Relaxed structures: amorphous Ge25Sb9Se66

A learned potential made each cell by melting and quenching, and DFT then relaxed it at 0 K.

A cell of the glass, with its volume free (Ge25Sb8Se65), relaxed in r2SCAN+rVV10:
98
Lattice="14.6598 0 0 0 14.6598 0 0 0 14.6598" pbc="T T T"
Se 14.325 2.959 0.121
Ge 7.663 6.297 0.201
Sb 5.868 13.31 0.276
Se 11.08 1.661 0.408
Se 11.448 5.544 0.38
Se 5.437 9.847 0.433
Sb 3.534 6.068 0.918
Ge 10.092 3.71 1.074
Se 3.415 3.518 1.437
Ge 13.442 4.746 1.383
Ge 13.695 8.532 1.408
Se 0.658 10.26 1.563
Se 11.118 12.784 1.746
Se 0.265 6.552 1.974
Ge 10.177 0.3 2.134
Se 7.87 0.122 2.283
Se 7.911 7.06 2.445
Ge 6.508 8.985 2.361
Se 4.666 13.781 2.557
Sb 6.924 2.778 2.726
Se 11.901 8.989 2.852
Se 7.658 10.901 3.239
Se 9.318 3.722 3.308
Se 12.672 3.928 3.484
Se 5.346 5.087 3.701
Se 3.831 10.56 3.835
Ge 5.682 12.083 3.851
Se 14.42 2.479 3.992
Se 4.835 8.428 3.962
Ge 11.753 13.094 3.991
Se 11.105 0.673 4.32
Sb 1.584 4.245 4.456
Se 14.032 12.585 4.464
Sb 12.735 7.456 4.775
Se 2.977 2.212 5.133
Se 6.698 1.97 5.189
Ge 4.941 3.531 5.394
Se 10.751 11.568 5.584
Se 10.377 7.738 5.761
Se 6.311 13.188 5.852
Ge 13.021 11.265 6.142
Se 14.017 9.142 6.321
Se 0.698 5.263 6.734
Se 7.975 5.691 6.733
Se 2.453 13.734 6.773
Sb 7.294 11.087 6.963
Se 11.491 3.892 7.078
Ge 10.251 5.925 7.288
Se 4.952 9.908 7.295
Se 4.695 4.737 7.445
Se 14.069 1.398 7.526
Ge 0.495 3.425 8.19
Ge 6.855 4.355 8.309
Se 13.592 12.407 8.259
Se 10.258 14.64 8.267
Ge 1.443 0.504 8.378
Se 7.429 2.026 8.376
Se 1.682 10.144 8.442
Se 2.538 2.514 8.946
Sb 3.226 12.383 8.872
Se 7.099 12.481 9.155
Ge 11.88 4.325 9.394
Ge 11.481 12.931 9.355
Se 10.939 6.527 9.48
Ge 5.388 9.094 9.459
Se 10.617 10.724 9.527
Se 4.084 7.124 9.745
Ge 13.995 10.131 9.652
Se 7.709 8.708 9.786
Se 14.099 4.233 10.176
Ge 2.56 8.843 10.272
Se 1.453 13.729 10.274
Ge 8.388 10.967 10.383
Se 4.762 0.257 10.479
Ge 10.303 0.877 10.497
Se 7.122 5.217 10.506
Ge 6.704 1.629 10.602
Se 10.444 3.188 10.91
Se 0.674 7.779 11.2
Se 4.177 10.358 11.225
Se 5.697 3.616 11.448
Se 11.948 14.038 11.391
Se 14.504 11.418 11.743
Se 8.383 0.472 11.845
Se 1.957 1.677 12.614
Se 8.072 11.332 12.665
Ge 3.959 0.401 12.764
Sb 6.766 9.008 12.943
Ge 0.121 9.403 12.88
Se 2.191 5.577 13.364
Se 8.968 7.829 13.627
Se 3.592 12.896 13.593
Se 5.523 6.237 13.835
Se 12.808 8.538 13.876
Se 5.694 1.164 14.159
Ge 1.941 3.405 14.246
Se 8.168 4.029 14.387
Se 1.929 9.403 14.443

A cell of the glass, with its volume free (Ge25Sb10Se67), relaxed in r2SCAN+rVV10:
102
Lattice="14.7612 0 0 0 14.7612 0 0 0 14.7612" pbc="T T T"
Se 10.111 12.679 0.072
Ge 10.817 1.467 0.33
Se 1.561 0.498 0.459
Ge 3.935 0.454 0.83
Ge 5.807 8.589 0.875
Se 4.694 2.735 1.039
Se 8.358 3.746 1.237
Se 12.311 3.506 1.26
Ge 10.358 4.987 1.32
Se 8.086 9.211 1.278
Se 11.41 9.69 1.274
Se 5.443 6.328 1.407
Sb 6.126 12.03 1.539
Ge 13.253 11.159 1.614
Sb 12.437 7.384 1.685
Se 4.312 10.175 1.797
Se 0.422 9.928 2.309
Se 1.378 4.007 2.458
Se 4.654 13.888 2.641
Se 12.123 12.697 3.034
Ge 3.568 3.227 3.063
Se 10.436 6.446 3.135
Se 14.498 1.323 3.307
Ge 12.62 2.728 3.505
Ge 7.912 9.588 3.647
Se 7.159 11.813 3.919
Se 10.61 1.635 3.988
Ge 13.692 14.055 4.19
Se 4.443 4.966 4.438
Ge 0.884 10.947 4.414
Se 1.144 13.274 4.352
Se 1.178 7.142 4.502
Se 6.596 7.811 4.455
Ge 0.693 4.813 4.603
Se 3.619 1.464 4.651
Se 13.092 4.546 4.947
Se 9.933 9.704 4.941
Se 3.204 10.564 5.082
Sb 13.564 7.846 5.278
Se 14.032 10.335 5.988
Ge 3.653 3.394 6.065
Ge 10.873 0.701 6.175
Se 8.847 14.315 6.217
Se 12.904 14.266 6.422
Se 1.413 3.853 6.638
Sb 5.664 9.043 6.562
Se 5.555 13.682 6.736
Se 10.409 6.105 6.764
Ge 9.614 8.351 6.875
Se 4.067 7.18 7.19
Se 2.687 10.897 7.377
Sb 8.134 1.881 7.59
Se 14.162 6.832 7.597
Se 10.727 2.235 7.932
Sb 6.153 5.472 7.864
Se 4.823 3.127 8.047
Ge 3.712 12.984 8.018
Se 2.32 0.203 8.056
Se 7.624 8.195 8.187
Se 11.259 9.234 8.345
Ge 11.954 6.932 8.389
Se 14.03 12.214 8.738
Se 8.393 11.765 8.766
Ge 6.739 13.45 8.848
Se 8.432 4.257 9.323
Sb 0.414 14.37 9.63
Se 7.46 0.71 9.802
Se 13.795 1.698 9.954
Se 0.876 5.16 10.082
Se 4.798 12.711 10.121
Se 5.34 6.035 10.285
Se 2.444 8.015 10.348
Se 11.67 5.68 10.381
Se 14.137 10.695 10.497
Sb 2.02 10.558 10.583
Sb 7.326 10.377 10.744
Ge 7.054 4.676 11.148
Ge 0.448 3.155 11.272
Ge 13.793 5.875 11.44
Se 11.295 13.13 11.489
Se 2.628 2.375 11.726
Se 1.028 13.481 11.95
Se 9.531 9.675 11.979
Se 7.279 12.478 12.345
Se 13.986 8.006 12.471
Se 6.457 2.835 12.583
Ge 1.635 8.043 12.585
Ge 9.561 11.956 12.628
Se 8.262 5.911 12.795
Se 10.358 2.548 12.914
Ge 2.364 0.407 12.998
Se 13.836 4.048 12.977
Se 2.171 10.292 13.142
Se 5.565 8.584 13.284
Se 4.593 14.46 13.425
Ge 8.444 3.668 13.61
Sb 4.808 6.115 13.646
Ge 12.135 13.32 13.715
Se 13.01 0.642 14.239
Se 2.232 6.471 14.182
Se 13.927 11.817 14.215
Se 11.129 6.419 14.355

A cell of the glass, with its volume free (Ge25Sb8Se65), relaxed in r2SCAN+rVV10:
98
Lattice="14.5295 0 0 0 14.5295 0 0 0 14.5295" pbc="T T T"
Se 14.135 13.049 0.141
Ge 9.175 8.703 0.223
Se 11.138 7.259 0.605
Ge 1.135 2.628 0.652
Ge 12.087 3.156 0.656
Ge 14.096 10.791 0.728
Se 4.702 4.514 0.896
Se 5.227 9.367 0.931
Se 6.544 13.229 1.166
Ge 4.759 11.668 1.26
Se 13.51 1.484 1.362
Ge 1.418 7.825 1.789
Se 2.469 0.855 1.914
Se 1.453 10.175 2.03
Se 8.682 10.052 2.072
Se 12.164 10.708 2.093
Se 11.282 4.385 2.557
Ge 12.198 8.407 2.564
Se 1.01 4.152 2.686
Ge 3.182 4.937 2.722
Se 13.987 6.88 2.787
Ge 6.697 8.909 2.788
Se 9.662 0.71 3.037
Se 7.116 6.606 3.133
Se 3.259 7.287 3.169
Se 3.956 12.151 3.467
Ge 5.95 13.399 3.467
Ge 10.536 2.687 4.01
Se 5.942 1.115 4.223
Se 10.645 7.777 4.21
Se 4.164 4.071 4.713
Ge 8.102 0.35 4.84
Se 7.711 12.529 4.821
Se 8.688 3.855 4.919
Se 6.171 9.562 4.999
Se 14.109 13.365 5.116
Sb 6.097 6.989 5.534
Se 13.616 11.114 5.578
Sb 11.618 13.968 5.58
Se 12.087 2.007 5.705
Se 1.871 7.226 5.935
Se 0.384 3.761 6.167
Ge 2.455 4.922 6.153
Sb 12.366 8.028 6.17
Se 2.085 10.619 7.02
Se 8.765 0.621 7.091
Se 11.727 5.787 7.326
Se 8.07 6.779 7.334
Sb 9.039 3.229 7.391
Se 10.659 9.61 7.406
Ge 12.4 11.21 7.683
Ge 13.984 5.199 7.837
Se 6.475 3.311 7.856
Se 0.749 7.201 8.057
Se 4.666 13.075 8.236
Se 11.898 13.441 8.171
Se 3.251 4.478 8.344
Se 5.78 9.403 8.478
Ge 3.938 10.842 8.489
Ge 6.599 5.499 8.734
Se 4.416 6.484 8.708
Ge 1.033 11.334 9.073
Se 8.771 11.955 9.087
Se 0.909 13.672 9.316
Se 13.537 10.259 9.544
Se 3.914 1.571 9.809
Se 13.99 4.035 9.942
Sb 7.163 13.846 9.948
Ge 7.186 10.528 10.096
Se 11.716 3.541 10.181
Se 2.721 10.508 10.548
Sb 3.26 13.658 10.475
Se 8.296 8.532 10.743
Se 7.341 5.03 10.977
Se 8.687 1.269 11.057
Se 12.112 7.192 11.205
Se 6.257 12.004 11.69
Se 12.565 0.605 11.774
Se 3.146 4.447 11.823
Ge 6.884 7.133 12.014
Ge 3.548 2.131 12.063
Sb 10.978 5.02 12.24
Se 4.615 7.651 12.443
Ge 10.369 0.834 12.639
Se 1.678 0.742 12.692
Sb 12.389 12.722 12.719
Ge 11.944 8.479 13.134
Se 10.237 10.123 13.171
Se 14.107 9.341 13.36
Se 5.162 1.145 13.508
Se 13.133 4.653 13.666
Ge 3.677 5.783 13.718
Se 10.13 13.358 13.843
Se 3.268 12.207 14.049
Se 1.595 6.843 14.131
Se 9.97 2.633 14.17
Se 7.847 6.811 14.199
Ge 3.224 0.04 14.41

A cell of the glass, with its volume free (Ge25Sb10Se67), relaxed in r2SCAN+rVV10:
102
Lattice="14.6646 0 0 0 14.6646 0 0 0 14.6646" pbc="T T T"
Se 0.922 7.803 0.176
Ge 3.793 3.477 0.339
Se 5.801 4.782 0.325
Se 2.025 11.675 0.318
Se 9.451 10.259 0.446
Se 4.828 1.328 0.602
Ge 6.831 2.659 0.601
Se 14.03 3.931 0.582
Se 12.852 10.899 0.832
Se 11.279 1.125 1.381
Se 7.867 13.703 1.667
Sb 11.823 4.361 1.979
Se 2.801 4.314 2.341
Se 11.701 7.024 2.262
Ge 9.198 0.84 2.476
Se 5.774 10.019 2.459
Se 8.014 2.887 2.632
Ge 0.555 3.55 2.573
Se 4.793 7.887 2.65
Se 8.101 7.148 3.294
Se 0.178 1.302 3.383
Sb 1.383 9.514 3.381
Ge 8.213 12.898 3.895
Sb 4.532 14.119 3.852
Ge 7.493 9.355 4.003
Se 14.651 5.289 4.13
Se 9.381 10.802 4.052
Ge 10.303 6.924 4.174
Se 13.666 9.007 4.191
Se 1.174 11.921 4.292
Se 12.121 12.713 4.346
Se 5.083 1.947 4.357
Se 9.514 0.094 4.699
Ge 4.586 7.924 5.027
Se 10.566 4.727 5.061
Ge 13.72 11.171 5.122
Se 6.259 12.653 5.141
Se 4.531 5.62 5.54
Ge 12.902 4.756 5.646
Se 2.485 8.806 5.75
Ge 0.148 1.611 5.762
Se 10.402 8.371 6.114
Se 6.319 9.142 6.073
Se 3.251 14.015 6.128
Ge 3.808 1.627 6.31
Se 1.874 3.002 6.52
Se 12.838 2.594 6.574
Sb 11.762 13.216 6.92
Se 0.026 14.232 7
Sb 2.512 6.141 7.079
Se 6.9 0.598 7.222
Se 13.551 6.397 7.224
Se 13.202 11.07 7.434
Sb 8.295 2.786 7.609
Se 9.305 12.159 7.553
Ge 11.368 7.057 7.866
Se 5.076 2.391 8.206
Se 10.293 1.239 8.277
Se 7.116 6.407 8.255
Ge 8.662 14.193 8.508
Se 10.55 4.938 8.649
Se 3.724 7.841 8.677
Se 3.505 4.249 8.948
Ge 5.068 6.015 9.396
Se 1.767 12.543 9.411
Ge 0.205 14.305 9.533
Se 5.32 11.861 9.602
Se 11.558 8.566 9.667
Ge 8.536 5.351 9.844
Se 7.758 3.163 10.185
Se 12.701 13.469 10.161
Se 0.708 1.751 10.466
Se 8.199 14.272 10.802
Se 0.222 6.878 11.012
Ge 7.103 12.215 11.125
Se 4.36 0.486 11.192
Se 13.206 5.253 11.157
Se 8.566 10.344 11.24
Ge 11.446 6.884 11.39
Sb 3.556 12.661 11.358
Sb 5.561 8.525 11.527
Se 5.395 5.929 11.705
Se 9.132 6.413 11.867
Se 3.042 9.238 11.884
Se 14.476 10.457 11.985
Se 11.869 1.969 12.309
Ge 12.258 14.273 12.406
Sb 2.275 1.149 12.542
Ge 14.302 8.264 12.895
Se 2.593 3.714 12.976
Se 6.338 12.255 13.374
Se 10.472 13.28 13.435
Se 12.056 7.802 13.506
Ge 7.8 10.316 13.522
Ge 11.264 10.845 13.467
Se 8.133 1.561 13.624
Se 14.346 14 13.556
Se 6.441 8.418 13.935
Ge 10.38 2.257 14.124
Ge 14.483 11.653 14.057
Se 10.349 4.581 14.535
Sb 3.008 9.314 14.458

A cell of the glass, with its volume free (Ge25Sb8Se65), relaxed in r2SCAN+rVV10:
98
Lattice="14.4401 0 0 0 14.4401 0 0 0 14.4401" pbc="T T T"
Se 6.208 12.688 0.194
Se 5.17 8.854 0.261
Se 0.611 1.506 0.547
Se 4.719 1.974 0.548
Se 10.632 6.689 1.338
Se 8.637 9.991 1.33
Ge 1.109 12.036 1.361
Ge 12.377 8.127 1.548
Se 3.09 13.284 1.491
Se 11.915 0.516 1.565
Ge 8.263 7.553 1.567
Se 1.511 9.721 1.624
Se 6.034 5.352 1.848
Se 8.537 2.644 2.055
Se 2.354 4.587 2.148
Se 14.195 6.813 2.34
Se 12.16 10.392 2.268
Ge 1.004 2.66 2.541
Ge 6.797 12.747 2.494
Se 9.167 12.904 2.609
Ge 9.845 0.75 2.675
Sb 4.608 3.314 2.723
Se 14.344 12.862 3.216
Se 13.277 3.051 3.366
Ge 2.043 13.828 3.547
Se 5.777 0.12 3.686
Se 6.195 10.994 3.98
Ge 6.672 5.92 4.074
Se 8.233 7.631 4.072
Se 2.223 1.591 4.308
Ge 0.013 7.497 4.613
Se 4.474 6.254 4.93
Se 10.357 1.043 5.001
Se 1.553 9.256 4.965
Ge 5.096 12.775 5.135
Se 2.772 12.434 5.288
Se 7.778 4.261 5.418
Ge 13.668 3.942 5.512
Se 0.942 5.596 5.648
Se 12.523 8.286 5.725
Se 11.363 4.512 5.757
Sb 8.788 13.529 5.854
Se 6.061 2.964 6.338
Se 13.632 13.603 6.268
Se 10.216 11.409 6.558
Ge 11.872 6.408 7.028
Se 4.905 6.662 7.2
Se 5.87 13.242 7.339
Se 0.039 2.76 7.39
Se 3.888 10.096 7.51
Sb 1.509 9.022 7.586
Sb 12.489 1.04 7.65
Se 9.885 7.266 7.943
Ge 5.45 4.486 8.043
Se 9.275 0.297 8.166
Ge 0.246 12.993 8.3
Se 7.366 9.672 8.473
Ge 4.071 12.198 8.56
Se 14.326 10.707 8.721
Ge 9.276 11.114 8.689
Se 13.305 5.592 8.781
Se 2.402 13.842 8.845
Se 3.462 3.324 8.881
Se 7.126 5.329 9.493
Se 8.633 13.144 9.777
Se 13.42 14.336 9.81
Se 13.251 7.627 9.973
Ge 10.873 7.938 9.995
Se 10.083 3.024 10.214
Se 10.842 10.283 10.278
Se 6.535 1.603 10.522
Ge 6.289 10.064 10.547
Sb 2.241 5.343 10.595
Se 5.058 8.036 10.834
Se 4.923 12.006 10.781
Ge 7.868 3.538 10.877
Ge 4.442 2.596 11.003
Se 0.522 3.914 11.562
Sb 11.496 4.724 11.613
Se 9.816 6.762 11.781
Se 3.011 1.06 12.002
Se 4.421 4.718 12.083
Se 7.982 10.279 12.172
Se 2.285 10.525 12.334
Ge 3.866 8.752 12.735
Se 7.612 4.272 13.147
Se 8.9 0.569 13.269
Se 2.257 7.089 13.44
Se 10.628 12.045 13.432
Sb 11.444 0.153 13.458
Se 13.069 8.819 13.552
Sb 2.528 2.95 13.824
Ge 1.069 9.135 13.834
Se 14.284 12.46 13.821
Se 11.362 3.501 13.934
Ge 9.112 2.742 14.161
Ge 6.892 10.437 14.284
Ge 12.469 11.077 14.43

A cell of the glass, with its volume free (Ge25Sb10Se67), relaxed in r2SCAN+rVV10:
102
Lattice="14.74 0 0 0 14.74 0 0 0 14.74" pbc="T T T"
Se 14.367 4.301 0.221
Ge 14.105 8.31 0.235
Se 7.022 2.903 0.332
Se 12.231 6.824 0.371
Se 4.233 13.253 0.421
Ge 2.108 14.33 0.476
Ge 1.82 3.493 0.632
Se 13.431 0.904 1.228
Ge 11.671 2.771 1.252
Se 9.311 9.499 1.287
Se 13.211 10.132 1.448
Se 1.236 7.518 1.496
Ge 11.414 8.573 1.772
Se 9.833 1.141 2.006
Se 9.435 5.195 1.954
Se 6.969 12.344 2.476
Sb 14.406 5.001 2.733
Se 1.726 0 2.762
Sb 7.816 3.249 2.78
Se 2.55 10.694 2.87
Se 1.82 3.535 3.01
Sb 4.583 13.307 2.996
Se 6.008 5.329 3.23
Se 5.385 1.175 3.525
Ge 9.175 9.312 3.675
Sb 0.751 12.481 3.706
Se 11.035 7.843 4
Se 12.436 3.555 4.056
Sb 10.611 1.399 4.437
Se 7.039 8.786 4.443
Se 12.205 14.091 4.468
Se 2.72 7.204 4.571
Se 9.883 11.301 4.723
Ge 2.538 9.52 4.947
Sb 7.426 12.002 4.993
Ge 7.527 6.396 5.064
Sb 4.931 4.275 5.373
Ge 6.457 0.908 5.615
Se 2.107 13.54 5.638
Se 8.481 14.396 5.642
Se 13.975 6.806 6.018
Se 0.376 1.461 6.135
Se 0.601 10.12 6.237
Se 6.996 3.043 6.435
Ge 13.227 0.124 6.461
Ge 1.507 6.568 6.515
Se 4.19 10.324 6.472
Sb 13.435 3.433 6.585
Se 5.623 6.361 6.689
Se 1.98 4.243 6.847
Ge 2.286 11.649 7.016
Se 4.956 14.484 7.086
Se 11.072 5.675 7.517
Se 11.765 1.603 7.564
Se 13.573 12.82 7.618
Se 11.529 9.894 8.573
Sb 13.156 6.857 8.652
Se 2.004 7.294 8.741
Se 8.249 0.778 8.868
Se 6.931 11.713 8.916
Ge 6.385 14.049 8.951
Ge 1.578 4.935 9.108
Se 2.596 1.591 9.222
Se 2.474 12.53 9.182
Se 7.835 5.793 9.3
Ge 0.232 13.355 9.454
Ge 10.07 5.168 9.618
Se 14.068 4.596 9.728
Se 10.532 13.171 10.014
Se 0.456 0.865 10.225
Sb 9.909 8.709 10.295
Se 10.442 2.964 10.359
Ge 11.936 11.327 10.437
Se 2.92 3.499 10.494
Ge 8.385 1.887 10.961
Se 5.193 14.089 11.018
Se 11.305 6.598 11.075
Ge 5.894 11.809 11.061
Se 14.176 11.775 11.058
Se 4.129 10.211 11.226
Se 4.926 6.539 11.321
Ge 7.001 5.353 11.49
Se 6.427 3.049 11.676
Se 12.797 0.796 12.105
Ge 10.835 14.163 12.141
Se 11.054 10.02 12.22
Se 1.434 7.028 12.417
Ge 5.284 8.584 12.529
Se 8.763 0.399 12.769
Se 0.159 8.952 12.827
Se 7.579 9.238 12.787
Se 7.276 11.566 12.962
Se 8.268 6.189 13.272
Se 10.819 3.264 13.686
Se 11.446 12.794 13.978
Se 2.484 1.631 14.065
Se 0.568 12.929 14.093
Ge 13.314 14.312 14.121
Ge 2.697 6.956 14.436
Se 3.628 4.8 14.516
Ge 8.923 4.255 14.594
Se 4.417 8.546 14.736
